Relaxed structures: Cmcm FeAl6(001) on R-3m Bi2GeTe4(0001)

4 cells of FeAl6(001) on 6 of Bi2GeTe4(0001), with [100] along [10-10]; the film is strained by +1.8% and +1.7% in the plane and −1.3% along its normal. The learned potential PET-MAD placed the film on the substrate, for up to three pairs of terminations. DFT then relaxed up to 6 Å on each side of the interface, with the rest of the substrate held and the rest of the film rigid, and the same atoms of each slab alone.

The interface (72 Al, 24 Bi, 12 Fe, 12 Ge and 48 Te atoms), relaxed in r2SCAN+rVV10:
168
Lattice="0 7.5043 0 -12.9978 0 0 0 0 53.76" pbc="T T F"
Te -10.829 1.252 7.277
Te -6.496 1.252 7.277
Te -2.163 1.252 7.277
Te -12.995 5.005 7.277
Te -8.662 5.005 7.277
Te -4.33 5.005 7.277
Bi -12.992 0.002 9.02
Bi -8.66 0.002 9.02
Bi -4.327 0.002 9.02
Bi -10.826 3.754 9.02
Bi -6.493 3.754 9.02
Bi -2.161 3.754 9.02
Te -12.996 2.503 11.128
Te -8.663 2.503 11.128
Te -4.331 2.503 11.128
Te -10.829 6.255 11.128
Te -6.497 6.255 11.128
Te -2.164 6.255 11.128
Ge -10.831 1.251 12.765
Ge -6.499 1.251 12.765
Ge -2.166 1.251 12.765
Ge -8.665 5.003 12.765
Ge -4.333 5.003 12.765
Ge 0 5.003 12.765
Te -8.665 0 14.412
Te -4.333 0 14.412
Te 0 0 14.412
Te -10.831 3.752 14.412
Te -6.499 3.752 14.412
Te -2.166 3.752 14.412
Bi -8.665 2.501 16.505
Bi -4.333 2.501 16.505
Bi 0 2.501 16.505
Bi -10.831 6.254 16.505
Bi -6.499 6.254 16.505
Bi -2.166 6.254 16.505
Te -10.831 1.251 18.25
Te -6.499 1.251 18.25
Te -2.166 1.251 18.25
Te -8.665 5.003 18.25
Te -4.333 5.003 18.25
Te 0 5.003 18.25
Te -8.665 0 21.372
Te -4.333 0 21.372
Te 0 0 21.372
Te -10.831 3.752 21.372
Te -6.499 3.752 21.372
Te -2.166 3.752 21.372
Bi -8.665 2.501 23.117
Bi -4.333 2.501 23.117
Bi 0 2.501 23.117
Bi -10.831 6.254 23.117
Bi -6.499 6.254 23.117
Bi -2.166 6.254 23.117
Te -10.831 1.251 25.21
Te -6.499 1.251 25.21
Te -2.166 1.251 25.21
Te -8.665 5.003 25.21
Te -4.333 5.003 25.21
Te 0 5.003 25.21
Ge -8.665 0 26.857
Ge -4.333 0 26.857
Ge 0 0 26.857
Ge -10.831 3.752 26.857
Ge -6.499 3.752 26.857
Ge -2.166 3.752 26.857
Te -10.855 6.279 28.311
Te -0.009 2.524 28.401
Te -6.442 6.314 28.468
Te -4.447 2.421 28.631
Te -8.722 2.646 28.562
Te -2.192 6.203 28.591
Bi -4.169 4.846 30.372
Bi -8.904 5.013 30.489
Bi -1.149 1.023 30.671
Bi -6.75 1.159 30.651
Bi -11.993 5.009 30.736
Bi -11.309 0.202 31.983
Te -2.034 3.62 32.187
Te -4.458 0.033 32.287
Te -6.955 3.62 32.507
Te -8.204 7.294 33.479
Te -10.981 3.697 33.59
Te -1.309 0.22 33.824
Al -3.447 2.13 33.932
Al -8.615 2.37 34.381
Al -11.843 6.26 34.406
Al -5.339 6.439 34.58
Al -6.166 4.02 35.723
Al -2.982 4.808 35.679
Al -9.674 0.191 35.831
Al -12.798 3.962 35.847
Al -12.658 1.215 35.852
Al -6.205 1.27 35.947
Fe -10.584 2.578 35.937
Al -9.454 4.947 35.871
Fe -0.851 6.287 35.924
Fe -7.34 6.371 35.861
Al -3.115 0.103 35.975
Fe -4.18 2.591 36.037
Al -1.972 2.535 36.813
Al -8.521 2.573 37.018
Al -11.825 6.304 37.095
Al -5.411 6.372 37.268
Al -7.696 0.149 37.969
Al -1.098 0.141 37.972
Al -10.834 1.293 38.024
Al -10.861 3.886 37.984
Al -4.304 3.927 38.012
Al -7.62 5.021 37.976
Al -1.154 5.017 37.989
Al -4.314 1.32 38.059
Al -6.643 2.585 38.781
Al -0.222 2.586 38.803
Al -9.926 6.316 38.815
Al -3.391 6.352 38.808
Al -12.22 0.19 40.136
Al -5.721 0.19 40.136
Al -8.996 1.227 40.137
Al -2.497 1.227 40.137
Fe -11.139 2.599 40.138
Fe -4.64 2.599 40.138
Al -8.97 3.942 40.136
Al -2.471 3.942 40.136
Al -12.246 4.979 40.137
Al -5.747 4.979 40.137
Fe -7.889 6.351 40.138
Fe -1.39 6.351 40.138
Al -6.65 2.601 41.458
Al -0.151 2.601 41.458
Al -9.9 6.353 41.458
Al -3.401 6.353 41.458
Al -7.596 0.15 42.261
Al -1.097 0.15 42.261
Al -10.834 1.303 42.266
Al -4.335 1.303 42.266
Al -10.845 3.902 42.261
Al -4.346 3.902 42.261
Al -7.584 5.055 42.266
Al -1.085 5.055 42.266
Al -8.531 2.609 43.197
Al -2.032 2.609 43.197
Al -11.78 6.361 43.197
Al -5.282 6.361 43.197
Al -9.489 0.226 44.415
Al -2.991 0.226 44.415
Al -12.744 1.249 44.365
Al -6.245 1.249 44.365
Fe -10.59 2.61 44.368
Fe -4.091 2.61 44.368
Al -12.739 3.978 44.415
Al -6.24 3.978 44.415
Al -9.495 5.001 44.365
Al -2.996 5.001 44.365
Fe -7.341 6.362 44.368
Fe -0.842 6.362 44.368
Al -8.505 2.605 45.921
Al -2.006 2.605 45.921
Al -11.755 6.357 45.921
Al -5.256 6.357 45.921
Al -7.623 0.182 46.517
Al -1.124 0.182 46.517
Al -10.971 1.325 46.503
Al -4.473 1.325 46.503
Al -10.872 3.934 46.517
Al -4.373 3.934 46.517
Al -7.722 5.077 46.503
Al -1.223 5.077 46.503

The strained slab of Cmcm FeAl6(001) alone (72 Al and 12 Fe atoms), relaxed in r2SCAN+rVV10:
84
Lattice="0 7.5043 0 -12.9978 0 0 0 0 25.6" pbc="T T F"
Al -4.497 1.509 6.516
Al -5.511 6.586 7.071
Al -8.626 2.613 7.234
Al -11.877 6.308 7.235
Al -3.035 4.877 8.241
Al -9.542 0.206 8.335
Al -6.259 4.046 8.26
Al -3.033 0.087 8.359
Al -12.71 1.165 8.397
Al -12.723 3.953 8.402
Al -9.563 4.973 8.369
Al -6.448 1.31 8.498
Fe -4.245 2.589 8.509
Fe -7.403 6.331 8.534
Fe -0.885 6.296 8.527
Fe -10.614 2.573 8.555
Al -1.99 2.538 9.198
Al -5.365 6.363 9.714
Al -8.68 2.568 9.882
Al -11.972 6.31 9.902
Al -1.223 0.143 10.532
Al -4.294 1.29 10.546
Al -4.322 3.896 10.536
Al -7.607 5.002 10.549
Al -1.24 4.973 10.523
Al -7.657 0.112 10.584
Al -10.93 1.248 10.571
Al -10.945 3.872 10.578
Al -6.611 2.563 11.317
Al -0.28 2.56 11.321
Al -9.909 6.297 11.346
Al -3.459 6.324 11.376
Al -12.252 0.164 12.692
Al -5.753 0.164 12.692
Al -9.028 1.2 12.693
Al -2.529 1.2 12.693
Fe -11.171 2.572 12.695
Fe -4.672 2.572 12.695
Al -9.002 3.916 12.692
Al -2.503 3.916 12.692
Al -12.277 4.952 12.693
Al -5.778 4.952 12.693
Fe -7.921 6.324 12.695
Fe -1.422 6.324 12.695
Al -6.682 2.575 14.014
Al -0.183 2.575 14.014
Al -9.931 6.327 14.014
Al -3.432 6.327 14.014
Al -7.627 0.123 14.818
Al -1.128 0.123 14.818
Al -10.865 1.276 14.823
Al -4.367 1.276 14.823
Al -10.877 3.876 14.818
Al -4.378 3.876 14.818
Al -7.616 5.028 14.823
Al -1.117 5.028 14.823
Al -8.563 2.583 15.753
Al -2.064 2.583 15.753
Al -11.812 6.335 15.753
Al -5.313 6.335 15.753
Al -12.776 1.222 16.922
Al -6.277 1.222 16.922
Fe -10.622 2.583 16.925
Fe -4.123 2.583 16.925
Al -9.526 4.974 16.922
Al -3.028 4.974 16.922
Fe -7.372 6.336 16.925
Fe -0.873 6.336 16.925
Al -9.521 0.199 16.971
Al -3.022 0.199 16.971
Al -12.771 3.951 16.971
Al -6.272 3.951 16.971
Al -8.537 2.578 18.478
Al -2.038 2.578 18.478
Al -11.787 6.33 18.478
Al -5.288 6.33 18.478
Al -7.654 0.155 19.073
Al -1.155 0.155 19.073
Al -11.003 1.298 19.06
Al -4.504 1.298 19.06
Al -10.904 3.907 19.073
Al -4.405 3.907 19.073
Al -7.754 5.05 19.06
Al -1.255 5.05 19.06

The interface (72 Al, 24 Bi, 12 Fe, 12 Ge and 48 Te atoms), relaxed in r2SCAN+rVV10:
168
Lattice="0 7.5043 0 -12.9978 0 0 0 0 53.76" pbc="T T F"
Te -10.829 1.252 7.258
Te -6.496 1.252 7.258
Te -2.163 1.252 7.258
Te -12.995 5.005 7.258
Te -8.662 5.005 7.258
Te -4.33 5.005 7.258
Bi -12.992 0.002 9.001
Bi -8.66 0.002 9.001
Bi -4.327 0.002 9.001
Bi -10.826 3.754 9.001
Bi -6.493 3.754 9.001
Bi -2.161 3.754 9.001
Te -12.996 2.503 11.109
Te -8.663 2.503 11.109
Te -4.331 2.503 11.109
Te -10.829 6.255 11.109
Te -6.497 6.255 11.109
Te -2.164 6.255 11.109
Ge -10.831 1.251 12.746
Ge -6.499 1.251 12.746
Ge -2.166 1.251 12.746
Ge -8.665 5.003 12.746
Ge -4.333 5.003 12.746
Ge 0 5.003 12.746
Te -8.665 0 14.393
Te -4.333 0 14.393
Te 0 0 14.393
Te -10.831 3.752 14.393
Te -6.499 3.752 14.393
Te -2.166 3.752 14.393
Bi -8.665 2.501 16.486
Bi -4.333 2.501 16.486
Bi 0 2.501 16.486
Bi -10.831 6.254 16.486
Bi -6.499 6.254 16.486
Bi -2.166 6.254 16.486
Te -10.831 1.251 18.231
Te -6.499 1.251 18.231
Te -2.166 1.251 18.231
Te -8.665 5.003 18.231
Te -4.333 5.003 18.231
Te 0 5.003 18.231
Te -8.665 0 21.353
Te -4.333 0 21.353
Te 0 0 21.353
Te -10.831 3.752 21.353
Te -6.499 3.752 21.353
Te -2.166 3.752 21.353
Bi -8.665 2.501 23.098
Bi -4.333 2.501 23.098
Bi 0 2.501 23.098
Bi -10.831 6.254 23.098
Bi -6.499 6.254 23.098
Bi -2.166 6.254 23.098
Te -10.831 1.251 25.191
Te -6.499 1.251 25.191
Te -2.166 1.251 25.191
Te -8.665 5.003 25.191
Te -4.333 5.003 25.191
Te 0 5.003 25.191
Ge -8.665 0 26.838
Ge -4.333 0 26.838
Ge 0 0 26.838
Ge -10.831 3.752 26.838
Ge -6.499 3.752 26.838
Ge -2.166 3.752 26.838
Te -8.687 2.568 28.439
Te -6.485 6.27 28.425
Te -4.29 2.517 28.477
Te -10.857 6.337 28.532
Te -2.155 6.269 28.515
Te -0.015 2.557 28.573
Bi -12.938 5.045 30.404
Bi -6.574 1.234 30.536
Bi -2.315 1.232 30.525
Bi -4.433 5.01 30.534
Bi -10.62 1.348 30.57
Bi -8.55 5.092 30.581
Te -12.929 0.234 32.397
Te -6.498 3.685 32.377
Te -2.258 3.855 32.414
Te -4.557 7.46 32.447
Te -10.652 3.891 32.452
Te -8.507 7.482 32.556
Al -6.487 6.667 34.67
Al -12.464 1.761 34.772
Al -5.896 1.828 34.767
Al -9.673 2.779 34.801
Al -3.236 2.836 34.813
Al -9.373 5.507 34.77
Al -2.603 5.543 34.775
Al -12.905 6.52 34.849
Al -3.715 0.322 35.401
Al -0.49 4.044 35.435
Al -7.067 4.143 35.393
Al -10.297 0.326 35.467
Al -4.784 5.526 36.616
Al -1.544 1.749 36.67
Al -7.993 1.762 36.682
Fe -12.425 0.347 36.84
Fe -5.891 0.359 36.781
Fe -9.172 4.1 36.815
Fe -2.669 4.109 36.812
Al -11.306 5.482 36.767
Al -8.069 6.529 36.934
Al -11.318 2.761 36.996
Al -4.844 2.816 37.007
Al -1.578 6.544 37.018
Al -10.396 0.345 38.119
Al -3.881 0.363 38.072
Al -7.134 4.122 38.078
Al -0.65 4.101 38.097
Al -6.237 1.605 38.947
Al -3.011 5.366 38.947
Al -6.096 6.495 38.932
Al -12.747 1.614 38.959
Al -9.351 2.746 38.953
Al -2.86 2.746 38.953
Al -9.473 5.363 38.956
Al -12.619 6.502 38.974
Al -8.462 0.283 39.769
Al -1.963 0.283 39.769
Al -11.711 4.035 39.769
Al -5.212 4.035 39.769
Fe -12.954 0.281 41.095
Fe -6.455 0.281 41.095
Al -10.786 1.625 41.092
Al -4.287 1.625 41.092
Al -7.562 2.662 41.093
Al -1.063 2.662 41.093
Fe -9.705 4.033 41.095
Fe -3.206 4.033 41.095
Al -7.536 5.377 41.092
Al -1.037 5.377 41.092
Al -10.812 6.414 41.093
Al -4.313 6.414 41.093
Al -8.447 0.275 42.424
Al -1.948 0.275 42.424
Al -11.696 4.027 42.424
Al -5.197 4.027 42.424
Al -12.691 1.595 43.219
Al -6.192 1.595 43.219
Al -9.451 2.707 43.224
Al -2.952 2.707 43.224
Al -9.442 5.347 43.219
Al -2.943 5.347 43.219
Al -12.701 6.459 43.224
Al -6.202 6.459 43.224
Al -10.45 0.272 43.946
Al -3.951 0.272 43.946
Al -7.201 4.024 43.946
Al -0.702 4.024 43.946
Fe -12.418 0.275 45.242
Fe -5.919 0.275 45.242
Fe -9.169 4.027 45.242
Fe -2.67 4.027 45.242
Al -8.11 1.635 45.414
Al -1.611 1.635 45.414
Al -11.357 2.662 45.419
Al -4.858 2.662 45.419
Al -11.36 5.387 45.414
Al -4.861 5.387 45.414
Al -8.107 6.414 45.419
Al -1.609 6.414 45.419
Al -10.421 0.272 46.559
Al -3.922 0.272 46.559
Al -7.172 4.024 46.559
Al -0.673 4.024 46.559

The strained slab of Cmcm FeAl6(001) alone (72 Al and 12 Fe atoms), relaxed in r2SCAN+rVV10:
84
Lattice="0 7.5043 0 -12.9978 0 0 0 0 25.6" pbc="T T F"
Al -12.498 1.805 6.815
Al -5.999 1.805 6.815
Al -9.249 5.557 6.815
Al -2.75 5.557 6.815
Al -9.725 2.963 6.895
Al -3.226 2.962 6.895
Al -12.975 6.714 6.895
Al -6.475 6.715 6.895
Al -10.299 0.384 7.496
Al -3.8 0.384 7.496
Al -7.049 4.137 7.496
Al -0.551 4.137 7.496
Al -8.043 1.796 8.829
Al -1.544 1.796 8.83
Al -11.292 5.548 8.829
Al -4.793 5.548 8.829
Fe -12.41 0.401 9.028
Fe -5.911 0.401 9.028
Fe -9.161 4.154 9.028
Fe -2.662 4.154 9.028
Al -11.322 2.791 9.09
Al -4.823 2.791 9.09
Al -8.072 6.543 9.09
Al -1.574 6.543 9.09
Al -10.35 0.393 10.211
Al -3.852 0.393 10.211
Al -7.101 4.145 10.211
Al -0.602 4.145 10.211
Al -12.722 1.659 11.122
Al -6.224 1.659 11.122
Al -9.343 2.798 11.121
Al -2.845 2.798 11.121
Al -9.473 5.411 11.122
Al -2.974 5.411 11.122
Al -12.593 6.55 11.121
Al -6.094 6.55 11.121
Al -8.459 0.332 11.945
Al -1.96 0.332 11.945
Al -11.709 4.085 11.945
Al -5.21 4.085 11.945
Fe -12.952 0.331 13.271
Fe -6.453 0.331 13.271
Al -10.783 1.675 13.268
Al -4.284 1.675 13.268
Al -7.56 2.711 13.269
Al -1.061 2.711 13.269
Fe -9.702 4.083 13.271
Fe -3.203 4.083 13.271
Al -7.534 5.427 13.268
Al -1.035 5.427 13.268
Al -10.809 6.463 13.269
Al -4.31 6.463 13.269
Al -8.444 0.324 14.6
Al -1.945 0.324 14.6
Al -11.694 4.076 14.6
Al -5.195 4.076 14.6
Al -12.689 1.645 15.396
Al -6.19 1.645 15.396
Al -9.449 2.756 15.401
Al -2.95 2.756 15.401
Al -9.439 5.397 15.396
Al -2.94 5.397 15.396
Al -12.698 6.509 15.401
Al -6.199 6.509 15.401
Al -10.448 0.321 16.122
Al -3.949 0.321 16.122
Al -7.198 4.073 16.122
Al -0.699 4.073 16.122
Fe -12.416 0.325 17.419
Fe -5.917 0.325 17.419
Fe -9.166 4.077 17.419
Fe -2.667 4.077 17.419
Al -8.108 1.685 17.59
Al -1.609 1.685 17.59
Al -11.354 2.711 17.595
Al -4.856 2.711 17.595
Al -11.357 5.437 17.59
Al -4.858 5.437 17.59
Al -8.105 6.463 17.595
Al -1.606 6.463 17.595
Al -10.418 0.322 18.736
Al -3.92 0.322 18.736
Al -7.169 4.074 18.736
Al -0.67 4.074 18.736

The interface (72 Al, 24 Bi, 12 Fe, 12 Ge and 48 Te atoms), relaxed in r2SCAN+rVV10:
168
Lattice="0 7.5043 0 -12.9978 0 0 0 0 53.76" pbc="T T F"
Te -10.829 1.252 7.292
Te -6.496 1.252 7.292
Te -2.163 1.252 7.292
Te -12.995 5.005 7.292
Te -8.662 5.005 7.292
Te -4.33 5.005 7.292
Bi -12.992 0.002 9.035
Bi -8.66 0.002 9.035
Bi -4.327 0.002 9.035
Bi -10.826 3.754 9.035
Bi -6.493 3.754 9.035
Bi -2.161 3.754 9.035
Te -12.996 2.503 11.143
Te -8.663 2.503 11.143
Te -4.331 2.503 11.143
Te -10.829 6.255 11.143
Te -6.497 6.255 11.143
Te -2.164 6.255 11.143
Ge -10.831 1.251 12.78
Ge -6.499 1.251 12.78
Ge -2.166 1.251 12.78
Ge -8.665 5.003 12.78
Ge -4.333 5.003 12.78
Ge 0 5.003 12.78
Te -8.665 0 14.427
Te -4.333 0 14.427
Te 0 0 14.427
Te -10.831 3.752 14.427
Te -6.499 3.752 14.427
Te -2.166 3.752 14.427
Bi -8.665 2.501 16.52
Bi -4.333 2.501 16.52
Bi 0 2.501 16.52
Bi -10.831 6.254 16.52
Bi -6.499 6.254 16.52
Bi -2.166 6.254 16.52
Te -10.831 1.251 18.265
Te -6.499 1.251 18.265
Te -2.166 1.251 18.265
Te -8.665 5.003 18.265
Te -4.333 5.003 18.265
Te 0 5.003 18.265
Te -8.665 0 21.387
Te -4.333 0 21.387
Te 0 0 21.387
Te -10.831 3.752 21.387
Te -6.499 3.752 21.387
Te -2.166 3.752 21.387
Bi -8.665 2.501 23.133
Bi -4.333 2.501 23.133
Bi 0 2.501 23.133
Bi -10.831 6.254 23.133
Bi -6.499 6.254 23.133
Bi -2.166 6.254 23.133
Te -10.831 1.251 25.225
Te -6.499 1.251 25.225
Te -2.166 1.251 25.225
Te -8.665 5.003 25.225
Te -4.333 5.003 25.225
Te 0 5.003 25.225
Ge -8.665 0 26.872
Ge -4.333 0 26.872
Ge 0 0 26.872
Ge -10.831 3.752 26.872
Ge -6.499 3.752 26.872
Ge -2.166 3.752 26.872
Te -10.806 6.217 28.427
Te -8.577 2.417 28.473
Te -0.043 2.517 28.474
Te -2.25 6.329 28.508
Te -4.351 2.536 28.617
Te -6.472 6.257 28.59
Bi -10.859 1.402 30.503
Bi -4.407 5.079 30.528
Bi -2.054 1.246 30.648
Bi -6.578 1.335 30.57
Bi -12.891 5.121 30.57
Bi -9.95 4.411 30.937
Te -8.835 7.369 32.158
Te -6.626 3.857 32.317
Te -12.868 0.083 32.389
Te -4.228 0.025 32.472
Te -1.931 3.772 32.471
Te -10.545 3.524 33.774
Al -0.14 3.502 34.438
Al -2.735 7.258 34.735
Al -5.727 3.483 34.804
Al -8.955 7.311 34.818
Al -0.639 1.141 35.732
Al -0.565 5.943 35.718
Al -3.54 2.183 35.839
Al -3.635 4.883 35.85
Al -6.85 5.952 35.828
Al -6.911 1.137 35.86
Al -9.863 2.086 35.938
Al -9.947 5.005 35.903
Al -11.261 7.317 36.316
Al -4.571 7.31 36.65
Al -7.66 3.571 36.726
Al -1.278 3.563 36.77
Al -11.975 2.177 37.874
Fe -9.807 3.561 37.91
Al -11.983 4.933 37.907
Fe -0.119 7.317 37.916
Al -5.449 2.175 37.991
Fe -3.342 3.559 38.005
Al -5.466 4.929 38.029
Al -2.229 5.94 38.032
Fe -6.545 7.311 38.009
Al -8.626 1.163 38.129
Al -2.23 1.175 38.072
Al -8.627 5.945 38.066
Al -10.984 7.304 39.065
Al -4.528 7.301 39.281
Al -7.86 3.557 39.369
Al -1.348 3.554 39.379
Al -6.779 1.126 40.142
Al -0.264 1.118 40.087
Al -10.17 2.245 40.077
Al -3.642 2.252 40.125
Al -10.128 4.89 40.078
Al -3.598 4.88 40.127
Al -6.83 6.01 40.135
Al -0.313 6.015 40.081
Al -12.37 3.579 40.94
Al -5.871 3.579 40.94
Al -9.12 7.331 40.94
Al -2.621 7.331 40.94
Al -8.203 2.214 42.215
Al -1.704 2.214 42.215
Fe -10.357 3.58 42.219
Fe -3.859 3.58 42.219
Al -11.452 5.966 42.215
Al -4.953 5.966 42.215
Fe -7.108 7.332 42.219
Fe -0.609 7.332 42.219
Al -11.442 1.18 42.266
Al -4.943 1.18 42.266
Al -8.192 4.932 42.266
Al -1.693 4.932 42.266
Al -12.369 3.579 43.638
Al -5.87 3.579 43.638
Al -9.119 7.331 43.638
Al -2.62 7.331 43.638
Al -6.807 1.136 44.34
Al -0.308 1.136 44.34
Al -10.02 2.291 44.337
Al -3.521 2.291 44.337
Al -10.056 4.888 44.34
Al -3.557 4.888 44.34
Al -6.771 6.043 44.337
Al -0.272 6.043 44.337
Al -7.712 3.597 45.528
Al -1.213 3.597 45.528
Al -10.961 7.349 45.528
Al -4.463 7.349 45.528
Fe -9.905 3.585 46.307
Fe -3.406 3.585 46.307
Fe -6.655 7.337 46.307
Fe -0.156 7.337 46.307
Al -8.665 1.284 46.517
Al -2.166 1.284 46.517
Al -11.922 2.142 46.504
Al -5.423 2.142 46.504
Al -11.915 5.036 46.517
Al -5.416 5.036 46.517
Al -8.673 5.894 46.504
Al -2.174 5.894 46.504

The strained slab of Cmcm FeAl6(001) alone (72 Al and 12 Fe atoms), relaxed in r2SCAN+rVV10:
84
Lattice="0 7.5043 0 -12.9978 0 0 0 0 25.6" pbc="T T F"
Al -12.047 3.655 7.189
Al -5.546 3.655 7.194
Al -8.797 7.408 7.191
Al -2.298 7.407 7.19
Al -6.588 1.218 7.67
Al -0.089 1.218 7.67
Al -9.99 2.199 7.719
Al -3.489 2.199 7.718
Al -9.838 4.97 7.67
Al -3.337 4.97 7.67
Al -6.74 5.951 7.719
Al -0.241 5.951 7.718
Al -7.75 3.538 8.575
Al -1.249 3.538 8.576
Al -10.999 7.29 8.575
Al -4.499 7.29 8.575
Al -8.683 1.196 9.911
Al -2.185 1.196 9.912
Al -11.917 2.196 9.916
Al -5.418 2.196 9.916
Fe -9.794 3.575 9.884
Fe -3.295 3.576 9.884
Al -11.933 4.948 9.911
Al -5.434 4.948 9.912
Al -8.668 5.948 9.916
Al -2.169 5.948 9.916
Fe -6.544 7.328 9.884
Fe -0.045 7.328 9.884
Al -7.798 3.567 11.221
Al -1.299 3.567 11.222
Al -11.047 7.319 11.221
Al -4.548 7.32 11.222
Al -6.819 1.139 12.019
Al -0.32 1.139 12.019
Al -10.092 2.267 12.019
Al -3.594 2.267 12.019
Al -10.068 4.891 12.019
Al -3.57 4.891 12.019
Al -6.843 6.019 12.02
Al -0.344 6.019 12.019
Al -12.361 3.589 12.85
Al -5.863 3.589 12.85
Al -9.112 7.341 12.85
Al -2.613 7.341 12.85
Al -8.194 2.224 14.126
Al -1.696 2.224 14.126
Fe -10.349 3.59 14.13
Fe -3.85 3.59 14.13
Al -11.444 5.976 14.126
Al -4.945 5.976 14.126
Fe -7.1 7.342 14.13
Fe -0.601 7.342 14.13
Al -11.434 1.19 14.176
Al -4.935 1.19 14.176
Al -8.184 4.942 14.176
Al -1.685 4.942 14.176
Al -12.361 3.589 15.549
Al -5.862 3.589 15.549
Al -9.111 7.341 15.549
Al -2.612 7.341 15.549
Al -10.012 2.301 16.247
Al -3.513 2.301 16.247
Al -6.763 6.054 16.247
Al -0.264 6.054 16.247
Al -6.799 1.146 16.251
Al -0.3 1.146 16.251
Al -10.048 4.898 16.251
Al -3.549 4.898 16.251
Al -7.704 3.607 17.439
Al -1.205 3.607 17.439
Al -10.953 7.359 17.439
Al -4.454 7.359 17.439
Fe -9.896 3.595 18.218
Fe -3.397 3.595 18.218
Fe -6.647 7.347 18.218
Fe -0.148 7.347 18.218
Al -8.657 1.294 18.428
Al -2.158 1.294 18.428
Al -11.914 2.152 18.415
Al -5.415 2.152 18.415
Al -11.906 5.046 18.428
Al -5.408 5.046 18.428
Al -8.665 5.904 18.415
Al -2.166 5.904 18.415
